Relaxed structures from a DFT study of SiI3OCH(CH3)2 adsorbed on Si-terminated C54-TiSi2(111)

They can include metastable forms and reference structures, such as a clean host or a free molecule. Learned potentials proposed many of the starting structures, and made any amorphous part.

A slab (C3H7I3OSi49Ti24), relaxed in rev-vdW-DF2 with the first 30 atoms held:
87
Lattice="11.8869 0 0 -3.2621 11.4608 0 0 0 27.5" pbc="T T F"
Si 0.07 2.651 6
Si 6.014 2.651 6
Si 2.945 6.471 6
Si 8.889 6.471 6
Si -0.123 10.292 6
Si 5.82 10.292 6
Si 3.042 1.896 6.934
Si 8.986 1.896 6.934
Si -0.026 5.716 6.934
Si 5.917 5.716 6.934
Si 2.849 9.536 6.934
Si 8.792 9.536 6.934
Ti 5.072 0.384 7.256
Ti 11.016 0.384 7.256
Ti 2.004 4.204 7.256
Ti 7.947 4.204 7.256
Ti -1.065 8.024 7.256
Ti 4.879 8.024 7.256
Ti -0.968 3.448 8.19
Ti 4.975 3.448 8.19
Ti 1.907 7.269 8.19
Ti 7.85 7.269 8.19
Ti -1.162 11.089 8.19
Ti 4.782 11.089 8.19
Si 1.062 1.936 8.512
Si 7.005 1.936 8.512
Si 3.937 5.757 8.512
Si 9.88 5.757 8.512
Si 0.868 9.577 8.512
Si 6.812 9.577 8.512
Si 3.998 1.209 9.457
Si 9.939 1.211 9.457
Si 0.923 5.035 9.461
Si 6.87 5.031 9.455
Si -2.154 8.864 9.456
Si 3.802 8.853 9.457
Si 8.859 3.449 9.728
Si 2.918 3.45 9.735
Si -0.167 7.287 9.741
Si 5.796 7.279 9.736
Si 2.729 11.093 9.728
Si 8.669 11.1 9.739
Si -0.053 2.697 10.544
Si 5.893 2.698 10.543
Si 2.845 6.538 10.543
Si 8.77 6.531 10.506
Si -0.254 10.337 10.515
Si 5.702 10.341 10.544
Ti 1.992 1.183 11.128
Ti 7.934 1.182 11.117
Ti -1.087 5.002 11.131
Ti 4.864 4.998 11.12
Ti 1.8 8.837 11.134
Ti 7.742 8.818 11.139
Ti 4.954 0.467 11.885
Ti 10.861 0.451 11.899
Ti 1.869 4.257 11.905
Ti 7.792 4.261 11.891
Ti 4.724 8.094 11.898
Ti -1.194 8.089 12
Si 0.773 6.548 12.178
Si 3.815 2.745 12.265
Si 9.747 2.747 12.258
Si 6.652 6.562 12.256
Si -2.34 10.402 12.271
Si 3.619 10.397 12.271
Si 8.971 6.396 12.841
Si 0.196 2.62 12.903
Si 6.153 2.61 12.909
Si 3.095 6.405 12.91
Si 5.956 10.243 12.909
Si -0.004 10.339 12.85
I -0.512 7.686 15.079
H -2.373 10.846 15.101
H 2.243 1.462 15.366
H 3.208 0.028 15.799
I 7.43 8.145 15.811
H -0.328 1.43 15.873
C 2.342 0.638 16.091
C -2.191 11.271 16.108
C -0.151 0.587 16.558
H 7.576 11.412 16.556
Si -2.218 8.583 16.76
O -1.979 10.162 17.046
H 2.531 1.065 17.087
H 0.002 0.983 17.573
I -1.837 7.432 18.881

A slab (C3H7I3OSi49Ti24), relaxed in rev-vdW-DF2 with the first 30 atoms held:
87
Lattice="11.8869 0 0 -3.2621 11.4608 0 0 0 27.5" pbc="T T F"
Si 0.07 2.651 6
Si 6.014 2.651 6
Si 2.945 6.471 6
Si 8.889 6.471 6
Si -0.123 10.292 6
Si 5.82 10.292 6
Si 3.042 1.896 6.934
Si 8.986 1.896 6.934
Si -0.026 5.716 6.934
Si 5.917 5.716 6.934
Si 2.849 9.536 6.934
Si 8.792 9.536 6.934
Ti 5.072 0.384 7.256
Ti 11.016 0.384 7.256
Ti 2.004 4.204 7.256
Ti 7.947 4.204 7.256
Ti -1.065 8.024 7.256
Ti 4.879 8.024 7.256
Ti -0.968 3.448 8.19
Ti 4.975 3.448 8.19
Ti 1.907 7.269 8.19
Ti 7.85 7.269 8.19
Ti -1.162 11.089 8.19
Ti 4.782 11.089 8.19
Si 1.062 1.936 8.512
Si 7.005 1.936 8.512
Si 3.937 5.757 8.512
Si 9.88 5.757 8.512
Si 0.868 9.577 8.512
Si 6.812 9.577 8.512
Si 3.997 1.211 9.457
Si 9.94 1.209 9.459
Si 0.928 5.032 9.456
Si 6.874 5.029 9.458
Si -2.14 8.851 9.46
Si 3.805 8.852 9.458
Si 2.922 3.451 9.734
Si 8.865 3.452 9.737
Si -0.149 7.274 9.733
Si 5.795 7.271 9.737
Si 2.728 11.094 9.737
Si 8.67 11.092 9.736
Si -0.053 2.703 10.534
Si 5.893 2.7 10.537
Si 2.824 6.526 10.537
Si 8.769 6.521 10.54
Si -0.242 10.344 10.541
Si 5.701 10.343 10.541
Ti 1.99 1.184 11.12
Ti 7.936 1.185 11.132
Ti -1.076 5.005 11.127
Ti 4.866 5.002 11.121
Ti 1.799 8.827 11.126
Ti 7.743 8.823 11.13
Ti 10.87 0.448 11.901
Ti 4.925 0.452 11.901
Ti 1.854 4.273 11.889
Ti 7.802 4.27 11.901
Ti -1.21 8.09 11.901
Ti 4.729 8.09 11.9
Si 0.749 6.575 12.249
Si 3.801 2.752 12.262
Si 9.755 2.753 12.267
Si 6.675 6.569 12.271
Si -2.327 10.393 12.265
Si 3.613 10.392 12.266
Si 0.21 2.598 12.892
Si 6.132 2.62 12.899
Si 3.09 6.411 12.9
Si 9.014 6.432 12.901
Si 0.01 10.243 12.903
Si 5.949 10.247 12.901
H 1.319 4.763 15.146
H -1.173 4.82 15.293
H 0.228 7.017 15.351
I 2.639 1.602 15.856
I 4.707 5.011 15.922
H -0.516 3.363 16.087
C -0.569 4.46 16.141
C 0.817 5.074 16.084
H 1.834 6.993 16.129
C 0.812 6.589 16.181
Si 2.968 3.707 17.116
H -1.073 4.742 17.077
H 0.356 6.906 17.131
O 1.586 4.554 17.217
I 3.658 3.249 19.407

A slab (C3H7I3OSi49Ti24), relaxed in rev-vdW-DF2 with the first 30 atoms held:
87
Lattice="11.8869 0 0 -3.2621 11.4608 0 0 0 27.5" pbc="T T F"
Si 0.07 2.651 6
Si 6.014 2.651 6
Si 2.945 6.471 6
Si 8.889 6.471 6
Si -0.123 10.292 6
Si 5.82 10.292 6
Si 3.042 1.896 6.934
Si 8.986 1.896 6.934
Si -0.026 5.716 6.934
Si 5.917 5.716 6.934
Si 2.849 9.536 6.934
Si 8.792 9.536 6.934
Ti 5.072 0.384 7.256
Ti 11.016 0.384 7.256
Ti 2.004 4.204 7.256
Ti 7.947 4.204 7.256
Ti -1.065 8.024 7.256
Ti 4.879 8.024 7.256
Ti -0.968 3.448 8.19
Ti 4.975 3.448 8.19
Ti 1.907 7.269 8.19
Ti 7.85 7.269 8.19
Ti -1.162 11.089 8.19
Ti 4.782 11.089 8.19
Si 1.062 1.936 8.512
Si 7.005 1.936 8.512
Si 3.937 5.757 8.512
Si 9.88 5.757 8.512
Si 0.868 9.577 8.512
Si 6.812 9.577 8.512
Si 3.983 1.221 9.457
Si 9.939 1.213 9.456
Si 0.927 5.032 9.457
Si 6.871 5.031 9.457
Si -2.142 8.851 9.456
Si 3.797 8.856 9.461
Si 2.92 3.459 9.74
Si 8.866 3.453 9.727
Si -0.15 7.27 9.729
Si 5.793 7.273 9.739
Si 2.709 11.107 9.74
Si 8.671 11.099 9.739
Si -0.045 2.701 10.545
Si 5.886 2.698 10.515
Si 2.823 6.52 10.547
Si 8.767 6.519 10.538
Si -0.243 10.351 10.504
Si 5.718 10.355 10.544
Ti 1.994 1.178 11.148
Ti 7.935 1.194 11.134
Ti -1.077 5.006 11.12
Ti 4.867 5.003 11.135
Ti 1.788 8.824 11.133
Ti 7.74 8.819 11.126
Ti 10.857 0.454 11.898
Ti 1.847 4.272 11.899
Ti 7.825 4.292 11.881
Ti -1.219 8.085 11.89
Ti 4.738 8.08 11.905
Ti 4.944 0.45 11.989
Si 3.653 10.377 12.175
Si 3.799 2.762 12.264
Si 9.754 2.76 12.253
Si 0.737 6.571 12.259
Si 6.682 6.568 12.272
Si -2.368 10.386 12.273
Si -0.049 10.23 12.835
Si 0.199 2.603 12.91
Si 6.138 2.691 12.852
Si 3.076 6.428 12.909
Si 9.018 6.445 12.899
Si 5.967 10.229 12.912
H 8.834 1.569 15.018
H 8.918 4.155 15.184
I 2.152 11.356 15.222
I 3.571 3.363 16.03
C 8.883 1.553 16.118
O 6.825 2.874 16.23
C 8.882 4.08 16.282
H 9.943 1.535 16.413
H 8.414 0.625 16.475
Si 5.518 1.994 16.612
C 8.21 2.785 16.697
H 9.913 4.107 16.665
H 8.337 4.95 16.676
H 8.171 2.715 17.799
I 5.545 1.321 18.982

A slab (C3H7I3OSi49Ti24), relaxed in rev-vdW-DF2 with the first 30 atoms held:
87
Lattice="11.8869 0 0 -3.2621 11.4608 0 0 0 27.5" pbc="T T F"
Si 0.07 2.651 6
Si 6.014 2.651 6
Si 2.945 6.471 6
Si 8.889 6.471 6
Si -0.123 10.292 6
Si 5.82 10.292 6
Si 3.042 1.896 6.934
Si 8.986 1.896 6.934
Si -0.026 5.716 6.934
Si 5.917 5.716 6.934
Si 2.849 9.536 6.934
Si 8.792 9.536 6.934
Ti 5.072 0.384 7.256
Ti 11.016 0.384 7.256
Ti 2.004 4.204 7.256
Ti 7.947 4.204 7.256
Ti -1.065 8.024 7.256
Ti 4.879 8.024 7.256
Ti -0.968 3.448 8.19
Ti 4.975 3.448 8.19
Ti 1.907 7.269 8.19
Ti 7.85 7.269 8.19
Ti -1.162 11.089 8.19
Ti 4.782 11.089 8.19
Si 1.062 1.936 8.512
Si 7.005 1.936 8.512
Si 3.937 5.757 8.512
Si 9.88 5.757 8.512
Si 0.868 9.577 8.512
Si 6.812 9.577 8.512
Si 3.996 1.212 9.457
Si 9.941 1.21 9.459
Si 0.928 5.032 9.458
Si 6.873 5.031 9.459
Si 3.804 8.85 9.459
Si -2.141 8.851 9.457
Si 2.92 3.453 9.736
Si 8.864 3.453 9.735
Si -0.148 7.274 9.736
Si 5.796 7.273 9.738
Si 2.726 11.092 9.733
Si 8.67 11.092 9.738
Si -0.051 2.704 10.541
Si 5.894 2.701 10.531
Si 2.826 6.521 10.541
Si 8.77 6.523 10.54
Si -0.244 10.34 10.533
Si 5.701 10.344 10.543
Ti 1.992 1.182 11.124
Ti 7.936 1.186 11.128
Ti -1.076 5.006 11.128
Ti 4.868 5.002 11.132
Ti 1.798 8.824 11.128
Ti 7.743 8.824 11.127
Ti 10.866 0.449 11.901
Ti 4.928 0.454 11.894
Ti 1.852 4.271 11.9
Ti 7.804 4.272 11.899
Ti -1.212 8.094 11.9
Ti 4.733 8.09 11.902
Si 3.618 10.394 12.25
Si 3.803 2.749 12.256
Si 9.755 2.753 12.267
Si 0.736 6.574 12.269
Si 6.682 6.571 12.269
Si -2.336 10.393 12.27
Si 0.208 2.597 12.905
Si 6.136 2.622 12.889
Si 3.07 6.434 12.902
Si 9.019 6.431 12.9
Si 5.955 10.243 12.905
Si 0 10.261 12.889
H 5.026 0.552 15.14
H 7.518 0.341 15.265
H 2.71 9.697 15.282
I 1.657 0.724 15.883
I 4.099 3.868 16.047
C 5.521 0.195 16.067
C 6.942 0.724 16.122
H 6.957 1.823 16.083
H 1.125 9.806 16.094
C 2.172 10.143 16.133
H 7.433 0.399 17.05
H 2.624 9.777 17.067
O 4.795 0.735 17.219
Si 3.518 1.737 17.167
I 2.871 2.135 19.482

A slab (C3H7I3OSi49Ti24), relaxed in rev-vdW-DF2 with the first 30 atoms held:
87
Lattice="11.8869 0 0 -3.2621 11.4608 0 0 0 27.5" pbc="T T F"
Si 0.07 2.651 6
Si 6.014 2.651 6
Si 2.945 6.471 6
Si 8.889 6.471 6
Si -0.123 10.292 6
Si 5.82 10.292 6
Si 3.042 1.896 6.934
Si 8.986 1.896 6.934
Si -0.026 5.716 6.934
Si 5.917 5.716 6.934
Si 2.849 9.536 6.934
Si 8.792 9.536 6.934
Ti 5.072 0.384 7.256
Ti 11.016 0.384 7.256
Ti 2.004 4.204 7.256
Ti 7.947 4.204 7.256
Ti -1.065 8.024 7.256
Ti 4.879 8.024 7.256
Ti -0.968 3.448 8.19
Ti 4.975 3.448 8.19
Ti 1.907 7.269 8.19
Ti 7.85 7.269 8.19
Ti -1.162 11.089 8.19
Ti 4.782 11.089 8.19
Si 1.062 1.936 8.512
Si 7.005 1.936 8.512
Si 3.937 5.757 8.512
Si 9.88 5.757 8.512
Si 0.868 9.577 8.512
Si 6.812 9.577 8.512
Si 3.996 1.211 9.457
Si 9.941 1.209 9.457
Si 0.927 5.031 9.455
Si 6.867 5.035 9.461
Si -2.142 8.853 9.457
Si 3.79 8.864 9.456
Si 2.916 3.449 9.728
Si 8.861 3.45 9.735
Si -0.147 7.279 9.736
Si 5.776 7.287 9.741
Si 2.726 11.1 9.74
Si 8.673 11.093 9.728
Si -0.05 2.698 10.543
Si 5.891 2.697 10.544
Si 2.827 6.531 10.506
Si 8.789 6.539 10.543
Si -0.241 10.341 10.544
Si 5.689 10.337 10.515
Ti 1.991 1.182 11.118
Ti 7.936 1.183 11.129
Ti -1.079 4.998 11.121
Ti 4.857 5.002 11.131
Ti 1.799 8.819 11.139
Ti 7.743 8.837 11.134
Ti 4.918 0.451 11.899
Ti 10.897 0.467 11.885
Ti 1.849 4.261 11.891
Ti 7.813 4.257 11.905
Ti -1.219 8.094 11.898
Ti 4.75 8.089 11.999
Si 6.717 6.548 12.177
Si 3.804 2.747 12.258
Si 9.759 2.746 12.265
Si 0.708 6.562 12.257
Si -2.325 10.397 12.27
Si 3.604 10.402 12.272
Si 3.027 6.397 12.842
Si 5.94 10.339 12.85
Si 0.21 2.61 12.909
Si 6.14 2.62 12.903
Si 9.039 6.405 12.91
Si 0.013 10.243 12.909
I 5.438 7.683 15.079
H 3.621 10.853 15.109
H 8.262 1.449 15.385
H 9.206 0.004 15.823
I 1.498 8.169 15.812
H 5.69 1.454 15.877
C 8.346 0.625 16.11
C 3.802 11.273 16.118
H 1.681 11.444 16.548
C 5.849 0.605 16.56
Si 3.74 8.586 16.763
H 8.533 1.049 17.108
O 3.992 10.161 17.056
H 6 0.996 17.578
I 4.11 7.423 18.88
